Relaxed crystal structures

BaCeAu4Ge4 (P4mm), relaxed in r2SCAN:
{"group": "P4mm", "cell": {"a": 4.547, "c": 10.51}, "sites": [["Ba", "1a", 0, 0, 0], ["Ce", "1b", 0.5, 0.5, 0.4957], ["Au", "1a", 0, 0, 0.6214], ["Au", "1b", 0.5, 0.5, 0.8727], ["Au", "2c", 0.5, 0, 0.2594], ["Ge", "1a", 0, 0, 0.3836], ["Ge", "1b", 0.5, 0.5, 0.1239], ["Ge", "2c", 0.5, 0, 0.7423]]}

BaCeAu4Ge4 (P4/mmm), relaxed in r2SCAN:
{"group": "P4/mmm", "cell": {"a": 4.564, "c": 10.421}, "sites": [["Ba", "1a", 0, 0, 0], ["Ce", "1d", 0.5, 0.5, 0.5], ["Au", "4i", 0, 0.5, 0.2602], ["Ge", "2h", 0.5, 0.5, 0.1263], ["Ge", "2g", 0, 0, 0.3822]]}

ZrRh3Ge2 (P21/m), relaxed in r2SCAN:
{"group": "P2_1/m", "cell": {"a": 6.177, "b": 3.945, "c": 7.574, "beta": 89.56}, "sites": [["Zr", "2e", 0.0352, 0.25, 0.6974], ["Rh", "2e", 0.5268, 0.25, 0.8161], ["Rh", "2e", 0.1415, 0.25, 0.069], ["Rh", "2e", 0.6782, 0.25, 0.4326], ["Ge", "2e", 0.7218, 0.25, 0.1026], ["Ge", "2e", 0.2936, 0.25, 0.3683]]}
